Relaxed structures from a DFT study of an O vacancy holding one H in amorphous InGaZnO4

They can include metastable forms and reference structures, such as a clean host or a free molecule. Learned potentials proposed many of the starting structures, and made any amorphous part.

A periodic cell (Ga24HIn24O95Zn24, charge +1), relaxed in r2SCAN:
168
Lattice="12.9211 0 0 0 12.9211 0 0 0 12.9211" pbc="T T T"
Ga 8.966 6.857 0.133
O 9.144 11.514 0.145
O 3.694 12.306 0.072
O 8.406 3.745 0.171
Zn 12.019 5.244 0.159
In 3.757 4.848 0.424
O 2.874 6.764 0.493
Ga 10.086 0.109 0.56
O 5.816 7.775 0.913
O 6.574 1.582 0.994
O 11.489 9.771 1.012
O 5.883 4.731 1.088
Ga 4.025 8.301 1.113
O 1.351 11.324 1.103
In 7.861 10.107 1.237
O 9.667 1.688 1.398
O 0.541 2.587 1.37
O 3.347 1.984 1.505
Ga 8.03 2.567 1.548
In 12.13 7.855 1.499
Ga 12.552 11.101 1.619
O 11.536 12.685 1.618
O 0.059 5.912 1.654
O 8.285 6.375 1.801
Ga 6.448 6.319 1.913
In 11.513 2.701 2.034
O 4.039 9.988 2.03
Zn 5.142 2.04 2.113
In 3.093 11.938 2.183
Ga 2.027 3.097 2.265
O 2.949 4.709 2.334
Zn 1.792 6.615 2.372
H 5.458 10.386 2.355
O 6.404 10.661 2.621
O 0.859 8.502 2.664
O 3.735 7.435 2.812
O 10.865 4.425 2.937
O 8.908 10.142 3.039
Zn 9.526 5.745 3.145
O 10.742 7.395 3.158
O 8.119 3.033 3.284
O 12.314 10.888 3.461
Zn 12.393 5.351 3.678
O 5.016 2.841 3.777
O 6.095 5.973 3.773
O 11.555 1.791 3.942
Ga 9.8 8.762 3.884
In 11.23 12.626 3.867
O 9.146 0.279 4.017
Zn 3.892 5.888 3.953
In 3.691 9.175 4.005
O 1.867 2.747 4.055
Ga 0.571 9.627 4.091
O 1.189 6.006 4.228
Ga 7.168 9.857 4.156
Zn 9.598 2.224 4.299
O 7.989 8.197 4.324
In 6.679 3.949 4.389
O 2.163 10.497 4.393
Ga 3.515 3.002 4.87
O 8.55 5.372 4.945
In 2.832 12.663 4.866
O 5.471 9.571 5.045
O 0.826 0.244 5.124
Ga 7.31 6.75 5.107
Ga 7.876 12.754 5.201
In 0.218 2.402 5.348
O 6.118 0.187 5.396
O 12.046 4.325 5.498
O 3.896 4.713 5.457
O 3.244 7.683 5.456
O 10.458 9.394 5.459
Ga 1.475 7.155 5.58
O 7.736 10.887 5.612
O 0.328 8.601 5.656
O 11.211 12.355 5.932
O 3.566 1.531 5.986
O 9.517 2.735 6.149
O 6.406 3.462 6.338
In 10.103 4.716 6.452
In 9.752 11.043 6.526
In 5.602 11.19 6.521
O 3.569 11.656 6.561
O 6.475 6.931 6.735
Zn 4.667 7.984 6.721
Ga 12.865 12.607 6.669
In 5.665 1.59 6.91
O 1.648 3.516 6.92
O 10.425 6.77 7.046
In 11.636 8.445 6.98
O 8.612 12.841 6.972
Zn 0.105 4.795 7.124
O 0.071 1.429 7.297
In 3.063 5.052 7.324
O 1.255 6.349 7.262
Zn 6.67 5.023 7.417
Ga 9.106 1.624 7.502
Zn 2.306 10.698 7.543
O 0.481 11.155 7.62
Zn 2.366 1.874 7.704
O 5.452 9.522 7.899
O 8.575 5.042 8.099
O 3.842 6.839 8.073
O 10.72 10.083 8.079
O 5.804 12.569 8.149
O 11.532 4.252 8.223
Zn 6.707 8.148 8.446
O 4.377 2.04 8.474
O 7.559 1.952 8.506
Ga 9.38 6.656 8.595
Zn 12.075 2.344 8.669
Zn 1.769 7.656 8.739
O 10.345 1.45 8.822
O 2.747 9.32 8.77
O 12.77 8.314 8.946
O 8.476 8.222 8.983
O 2.191 0.485 9.095
O 5.9 4.972 9.126
Zn 7.402 0.058 9.154
O 3.105 4.374 9.336
In 12.471 10.394 9.408
In 4.244 0.142 9.504
Zn 8.059 3.649 9.513
Ga 4.403 9.577 9.5
Zn 9.446 9.782 9.526
O 8.975 11.785 9.863
O 12.014 12.478 9.882
In 4.886 3.358 10.022
Ga 11.312 4.632 10.05
In 4.47 6.317 9.983
O 10.476 6.353 9.994
Ga 10.326 0.184 10.119
O 12.82 3.11 10.32
O 5.496 8.194 10.257
Ga 0.866 12.903 10.261
O 4.195 11.152 10.441
O 9.768 3.705 10.517
O 2.331 6.718 10.496
In 1.505 4.573 10.595
O 1.145 11.089 10.616
O 10.934 9.544 10.776
In 11.869 7.588 10.907
O 6.594 12.824 11.032
O 6.816 3.206 11.071
O 4.459 1.577 11.176
O 12.641 5.542 11.153
Zn 7.933 11.529 11.526
O 4.89 5.018 11.602
O 10.035 0.996 11.79
O 1.051 0.836 11.869
O 7.568 6.335 11.937
Zn 6.348 1.533 11.993
Ga 2.03 7.661 12.049
Zn 6.612 8.216 11.987
Ga 9.772 2.898 12.133
Zn 5.251 11.571 12.07
In 2.309 10.84 12.228
Zn 0.147 2.513 12.271
O 2.322 3.607 12.268
Ga 6.796 4.679 12.285
O 0.347 8.216 12.332
O 3.287 9.037 12.364
O 6.631 10.284 12.373
In 2.902 1.448 12.509
Zn 10.273 9.83 12.526
O 8.67 8.689 12.84
O 11.386 3.403 12.892
O 10.79 6.827 12.888

A periodic cell (Ga24HIn24O95Zn24, charge +1), relaxed in HSE06:
168
Lattice="12.9211 0 0 0 12.9211 0 0 0 12.9211" pbc="T T T"
Ga 8.959 6.866 0.139
O 9.151 11.522 0.149
O 3.676 12.284 0.068
O 8.394 3.717 0.156
Zn 12.016 5.261 0.154
In 3.751 4.868 0.407
O 2.867 6.769 0.507
Ga 10.094 0.114 0.562
O 5.792 7.756 0.92
O 6.566 1.59 1.002
O 11.5 9.771 0.994
O 5.868 4.738 1.061
Ga 4.014 8.3 1.14
O 1.339 11.326 1.12
In 7.872 10.129 1.236
O 9.675 1.691 1.4
O 0.536 2.603 1.377
O 3.333 1.939 1.51
Ga 8.031 2.559 1.548
In 12.094 7.857 1.506
Ga 12.543 11.094 1.633
O 11.532 12.676 1.622
O 0.039 5.933 1.661
O 8.281 6.352 1.793
Ga 6.45 6.304 1.903
In 11.516 2.713 2.038
Zn 5.125 2.012 2.132
O 4.04 9.983 2.05
In 3.086 11.92 2.188
Ga 2.038 3.076 2.262
O 2.962 4.685 2.312
Zn 1.759 6.666 2.373
H 5.47 10.392 2.352
O 6.41 10.666 2.604
O 0.81 8.518 2.659
O 3.7 7.443 2.842
O 10.872 4.42 2.947
O 8.895 10.135 3.041
Zn 9.524 5.737 3.15
O 10.711 7.404 3.149
O 8.115 3.035 3.281
O 12.298 10.896 3.468
Zn 12.405 5.35 3.685
O 5.007 2.855 3.778
O 6.097 5.946 3.758
O 11.567 1.79 3.934
Zn 3.86 5.817 3.884
Ga 9.77 8.753 3.893
In 11.227 12.637 3.858
O 9.155 0.286 4.026
In 3.691 9.188 4.025
O 1.869 2.759 4.057
Ga 0.556 9.634 4.093
O 1.203 6.028 4.228
Ga 7.163 9.871 4.15
Zn 9.605 2.231 4.306
O 7.957 8.196 4.313
In 6.678 3.937 4.388
O 2.149 10.497 4.372
Ga 3.512 3.005 4.884
In 2.839 12.663 4.856
O 8.546 5.378 4.957
O 5.471 9.619 5.026
O 0.854 0.259 5.138
Ga 7.292 6.743 5.093
Ga 7.892 12.749 5.211
In 0.226 2.399 5.346
O 6.143 0.194 5.414
O 12.044 4.315 5.498
O 3.869 4.723 5.459
O 3.212 7.771 5.503
O 10.425 9.363 5.473
Ga 1.478 7.174 5.585
O 0.301 8.598 5.649
O 7.75 10.89 5.607
O 11.237 12.321 5.907
O 3.58 1.53 5.984
O 9.524 2.738 6.16
O 6.399 3.459 6.329
In 10.106 4.713 6.462
In 9.771 11.036 6.509
In 5.602 11.198 6.516
O 3.575 11.645 6.529
O 6.468 6.927 6.723
Zn 4.653 7.969 6.744
Ga 12.873 12.614 6.663
In 5.668 1.592 6.909
O 1.652 3.507 6.914
In 11.627 8.438 6.981
O 8.651 12.83 6.961
Zn 0.107 4.79 7.113
O 10.445 6.754 7.062
O 0.047 1.436 7.282
In 3.046 5.05 7.327
O 1.252 6.348 7.253
Zn 6.679 5.018 7.42
Ga 9.129 1.608 7.502
Zn 2.311 10.688 7.519
O 0.497 11.185 7.639
Zn 2.386 1.876 7.706
O 5.467 9.521 7.885
O 8.579 5.041 8.111
O 3.82 6.822 8.083
O 10.736 10.089 8.065
O 5.804 12.572 8.143
O 11.539 4.255 8.227
Zn 6.728 8.154 8.426
O 7.586 1.94 8.5
O 4.399 2.035 8.479
Ga 9.394 6.647 8.603
Zn 12.075 2.35 8.67
Zn 1.78 7.654 8.741
O 10.356 1.434 8.829
O 2.766 9.318 8.751
O 12.775 8.325 8.942
O 8.495 8.217 8.969
O 2.204 0.49 9.104
O 5.857 4.973 9.104
Zn 7.396 0.059 9.163
O 3.077 4.35 9.329
In 12.484 10.395 9.403
In 4.253 0.149 9.504
Zn 8.085 3.624 9.519
Ga 4.417 9.582 9.479
Zn 9.468 9.783 9.511
O 8.979 11.787 9.877
O 12.026 12.465 9.907
In 4.87 3.369 10.017
In 4.471 6.324 9.977
O 10.497 6.351 9.995
Ga 10.339 0.175 10.127
Ga 11.329 4.63 10.053
O 5.491 8.195 10.248
O 12.828 3.119 10.325
Ga 0.883 12.89 10.264
O 4.225 11.158 10.407
O 9.789 3.701 10.526
O 2.343 6.712 10.509
In 1.512 4.567 10.61
O 1.156 11.082 10.627
O 10.946 9.537 10.768
In 11.883 7.588 10.895
O 6.593 12.838 11.043
O 6.799 3.223 11.056
O 4.45 1.585 11.172
O 12.654 5.542 11.151
Zn 7.93 11.553 11.54
O 4.876 5.028 11.588
O 10.049 0.996 11.796
O 1.069 0.841 11.86
O 7.564 6.341 11.947
Zn 6.337 1.554 11.996
Zn 6.595 8.223 12.001
Ga 9.785 2.898 12.141
Ga 2.033 7.66 12.054
Zn 5.24 11.555 12.055
Zn 0.15 2.508 12.275
O 2.336 3.606 12.274
Ga 6.789 4.685 12.275
O 0.347 8.202 12.316
In 2.279 10.831 12.258
O 3.265 9.045 12.395
O 6.638 10.289 12.38
In 2.91 1.439 12.509
Zn 10.275 9.822 12.518
O 11.389 3.409 12.903
O 10.78 6.836 12.886
O 8.667 8.697 12.864

A periodic cell (Ga24HIn24O95Zn24, charge +1), relaxed in r2SCAN:
168
Lattice="12.9211 0 0 0 12.9211 0 0 0 12.9211" pbc="T T T"
O 11.336 3.383 0.01
O 8.319 3.684 0.141
Zn 11.895 5.238 0.137
O 3.674 12.342 0.116
Ga 8.878 6.883 0.162
O 9.067 11.498 0.248
In 3.744 4.945 0.395
O 2.801 6.856 0.53
Ga 10.042 0.063 0.638
O 5.875 7.864 0.581
Ga 4.088 8.311 0.832
O 6.511 1.62 0.964
O 5.816 4.863 1.026
O 1.308 11.394 1.002
O 11.458 9.754 1.052
In 7.575 9.928 1.294
O 9.651 1.685 1.402
O 0.533 2.573 1.353
In 12.096 7.823 1.466
O 3.328 1.991 1.551
Ga 8 2.535 1.562
O 12.875 5.847 1.633
Ga 12.558 11.076 1.603
O 11.516 12.646 1.675
O 8.127 6.488 1.836
O 3.605 9.824 1.782
Ga 6.225 6.5 1.954
Zn 5.124 2.128 2.127
In 11.508 2.72 2.063
In 3.036 11.85 2.17
Ga 2.014 3.129 2.257
O 2.9 4.765 2.307
Zn 1.693 6.476 2.326
O 4.485 7.258 2.572
O 0.875 8.396 2.601
O 6.156 10.018 2.808
O 10.742 4.393 2.964
O 8.85 9.986 2.995
Zn 9.4 5.732 3.115
O 10.758 7.307 3.177
O 8.083 2.939 3.31
O 12.552 10.911 3.468
Zn 12.244 5.414 3.689
In 4.212 9.1 3.663
O 4.973 2.906 3.796
O 6.211 5.917 3.899
Ga 9.844 8.707 3.898
In 11.345 12.614 3.901
O 11.594 1.794 3.954
O 1.91 2.677 4.031
Zn 4.033 5.957 4
Ga 0.645 9.486 4.043
O 9.206 0.233 4.057
O 1.112 5.965 4.172
Ga 7.247 9.724 4.245
Zn 9.617 2.199 4.315
O 2.397 10.166 4.328
In 6.695 3.914 4.43
O 8.159 8.156 4.633
In 2.889 0.013 4.766
Ga 3.479 3.105 4.938
O 8.614 5.3 4.999
O 0.845 0.254 5.139
O 3.354 7.578 5.125
Ga 7.38 6.672 5.22
H 2.629 10.465 5.245
Ga 7.897 12.713 5.209
O 5.504 9.402 5.28
O 6.131 0.156 5.399
In 0.249 2.438 5.359
O 10.633 9.447 5.377
O 12.046 4.341 5.499
O 3.935 4.775 5.52
Ga 1.587 7.088 5.496
O 0.422 8.543 5.639
O 7.775 10.861 5.622
O 3.629 1.579 5.999
O 11.238 12.388 5.961
O 9.575 2.712 6.173
O 3.431 11.54 6.315
O 6.478 3.417 6.379
In 10.135 4.71 6.477
In 9.799 11.017 6.496
In 5.525 11.205 6.497
Zn 4.658 8.024 6.59
O 1.725 3.519 6.746
Ga 12.889 12.642 6.705
O 6.476 6.91 6.814
In 5.684 1.588 6.939
In 11.679 8.412 6.953
O 8.623 12.799 6.997
Zn 0.185 4.792 7.092
O 10.365 6.789 7.064
O 1.325 6.345 7.198
O 0.13 1.462 7.342
In 3.188 5.076 7.443
Ga 9.13 1.584 7.493
Zn 6.643 4.986 7.489
O 0.46 11.176 7.643
Zn 2.391 1.978 7.798
Zn 2.352 11.139 7.874
O 3.7 7.096 8.036
O 5.454 9.664 7.964
O 10.697 10.03 8.071
O 5.764 12.579 8.124
O 11.569 4.276 8.214
O 8.486 5.038 8.202
Zn 6.719 8.278 8.322
O 7.581 1.903 8.504
O 4.38 2.021 8.516
Ga 9.32 6.673 8.618
Zn 1.795 7.797 8.626
Zn 12.062 2.351 8.681
O 5.175 4.961 8.69
O 10.337 1.456 8.849
O 2.721 9.518 8.845
O 12.772 8.313 8.93
O 2.251 0.258 8.974
O 8.434 8.241 9.037
Zn 7.423 12.907 9.096
O 2.727 4.019 9.244
In 12.439 10.387 9.412
Zn 8.131 3.523 9.528
Ga 4.401 9.667 9.536
Zn 9.428 9.802 9.548
In 4.337 0.201 9.604
In 4.417 6.524 9.945
O 8.963 11.791 9.906
O 12.017 12.489 9.858
O 10.447 6.341 9.983
Ga 10.332 0.181 10.144
In 4.661 3.443 10.054
Ga 11.284 4.624 10.05
O 5.553 8.267 10.191
Ga 0.889 12.861 10.224
O 12.701 3.121 10.373
O 2.29 6.657 10.453
O 4.191 11.229 10.523
O 9.766 3.67 10.557
In 1.41 4.579 10.658
O 1.09 11.073 10.669
O 10.901 9.57 10.824
O 6.698 3.352 10.949
In 11.797 7.605 10.903
O 6.572 0.006 10.999
O 4.413 1.654 11.232
O 12.573 5.566 11.184
O 4.829 5.16 11.492
Zn 7.923 11.651 11.609
O 1.08 0.909 11.756
O 10.029 0.951 11.832
O 7.644 6.301 11.825
Zn 6.741 8.261 11.788
Zn 6.332 1.664 11.944
Ga 1.96 7.645 11.982
O 3.295 8.968 12.053
Zn 5.259 11.69 12.141
Ga 9.744 2.847 12.171
In 2.372 10.81 12.201
Zn 0.052 2.464 12.27
O 2.369 3.661 12.29
Ga 6.774 4.746 12.266
O 0.293 8.193 12.324
O 6.605 10.398 12.376
In 2.864 1.476 12.572
Zn 10.181 9.867 12.597
O 8.586 8.707 12.786
O 10.705 6.841 12.911

A periodic cell (Ga24HIn24O95Zn24, charge +1), relaxed in HSE06:
168
Lattice="12.9211 0 0 0 12.9211 0 0 0 12.9211" pbc="T T T"
O 11.332 3.385 0.012
O 8.309 3.658 0.132
Zn 11.884 5.249 0.131
O 3.659 12.323 0.1
Ga 8.868 6.892 0.176
O 9.077 11.502 0.251
In 3.736 4.957 0.379
O 2.806 6.864 0.535
Ga 10.045 0.069 0.635
O 5.834 7.836 0.575
Ga 4.073 8.32 0.851
O 6.502 1.626 0.977
O 5.799 4.869 1.01
O 11.477 9.747 1.039
O 1.305 11.386 1.018
In 7.605 9.974 1.306
O 9.652 1.68 1.413
O 0.513 2.572 1.352
O 3.3 1.939 1.547
In 12.087 7.822 1.474
Ga 7.999 2.526 1.564
O 12.861 5.86 1.632
Ga 12.556 11.069 1.618
O 11.506 12.629 1.674
O 8.113 6.47 1.835
O 3.615 9.828 1.814
Ga 6.214 6.495 1.946
Zn 5.093 2.099 2.133
In 11.501 2.729 2.062
Ga 2.006 3.107 2.24
In 3.038 11.85 2.16
O 2.877 4.739 2.26
Zn 1.686 6.459 2.322
O 4.493 7.265 2.601
O 0.85 8.399 2.61
O 6.18 10.026 2.798
O 10.752 4.394 2.963
O 8.864 10.003 3.009
Zn 9.402 5.73 3.118
O 10.741 7.319 3.168
O 8.082 2.954 3.306
O 12.539 10.917 3.477
Zn 12.253 5.417 3.691
In 4.22 9.111 3.674
O 4.962 2.912 3.789
O 11.595 1.786 3.942
O 6.22 5.895 3.905
Ga 9.833 8.706 3.904
In 11.312 12.617 3.875
O 1.897 2.703 4.026
Ga 0.637 9.49 4.046
O 9.195 0.244 4.06
Zn 4.073 5.988 4.051
O 1.118 5.982 4.176
Ga 7.249 9.736 4.244
Zn 9.616 2.205 4.325
O 2.392 10.156 4.336
In 6.684 3.898 4.422
O 8.139 8.153 4.604
In 2.903 0.003 4.765
Ga 3.467 3.109 4.93
O 8.63 5.309 5.012
O 3.358 7.596 5.144
O 0.881 0.268 5.151
Ga 7.388 6.666 5.213
H 2.627 10.466 5.242
Ga 7.906 12.705 5.222
In 0.249 2.431 5.348
O 5.506 9.435 5.27
O 6.144 0.148 5.42
O 10.612 9.417 5.397
O 12.049 4.329 5.498
O 3.922 4.77 5.531
Ga 1.589 7.1 5.499
O 0.414 8.546 5.644
O 7.793 10.859 5.623
O 11.256 12.349 5.918
O 3.639 1.578 5.978
O 9.579 2.717 6.186
O 3.44 11.54 6.311
O 6.476 3.408 6.365
In 10.146 4.707 6.479
In 9.815 11.011 6.487
In 5.526 11.213 6.504
Zn 4.66 8.036 6.603
Ga 12.886 12.651 6.682
O 1.734 3.509 6.755
O 6.48 6.911 6.801
In 5.68 1.59 6.932
In 11.678 8.409 6.959
O 8.655 12.796 6.985
Zn 0.195 4.784 7.081
O 10.392 6.776 7.077
O 1.332 6.342 7.192
O 0.084 1.47 7.311
In 3.186 5.077 7.446
Ga 9.14 1.577 7.498
Zn 6.646 4.983 7.479
O 0.454 11.214 7.665
Zn 2.402 1.969 7.781
Zn 2.34 11.108 7.846
O 3.704 7.077 8.043
O 5.47 9.655 7.95
O 10.709 10.04 8.064
O 5.76 12.59 8.126
O 11.577 4.282 8.215
O 8.487 5.043 8.205
Zn 6.733 8.264 8.321
O 7.596 1.902 8.504
O 4.386 2.027 8.507
Ga 9.335 6.665 8.619
Zn 1.796 7.786 8.637
Zn 12.051 2.358 8.676
O 5.189 4.961 8.694
O 2.74 9.504 8.818
O 10.341 1.437 8.854
O 12.771 8.328 8.928
O 2.244 0.29 8.979
O 8.453 8.237 9.018
Zn 7.407 0.005 9.122
O 2.745 4.059 9.256
In 12.438 10.39 9.413
Zn 8.137 3.528 9.535
Ga 4.412 9.665 9.515
Zn 9.443 9.802 9.537
In 4.32 0.209 9.587
In 4.414 6.513 9.941
O 8.959 11.793 9.917
O 12.014 12.474 9.9
In 4.667 3.447 10.044
Ga 11.297 4.624 10.049
O 10.465 6.34 9.981
Ga 10.33 0.174 10.153
O 5.536 8.261 10.189
Ga 0.889 12.86 10.22
O 12.719 3.124 10.369
O 2.299 6.665 10.469
O 4.212 11.234 10.48
O 9.781 3.666 10.554
O 1.109 11.072 10.649
In 1.417 4.576 10.665
O 10.905 9.558 10.82
In 11.804 7.601 10.899
O 6.578 0.014 11.02
O 6.689 3.362 10.951
O 4.407 1.653 11.213
O 12.582 5.56 11.178
O 4.816 5.156 11.483
Zn 7.922 11.657 11.621
O 1.092 0.902 11.753
O 10.028 0.955 11.837
O 7.639 6.306 11.841
Zn 6.716 8.273 11.814
Zn 6.323 1.675 11.951
Ga 1.961 7.652 11.991
O 3.266 8.996 12.09
Zn 5.249 11.673 12.112
Ga 9.748 2.852 12.168
In 2.337 10.82 12.212
Zn 0.051 2.456 12.268
O 2.374 3.655 12.285
Ga 6.767 4.752 12.266
O 0.287 8.175 12.314
O 6.609 10.402 12.396
In 2.87 1.474 12.554
Zn 10.187 9.851 12.598
O 8.577 8.716 12.821
O 10.692 6.849 12.914
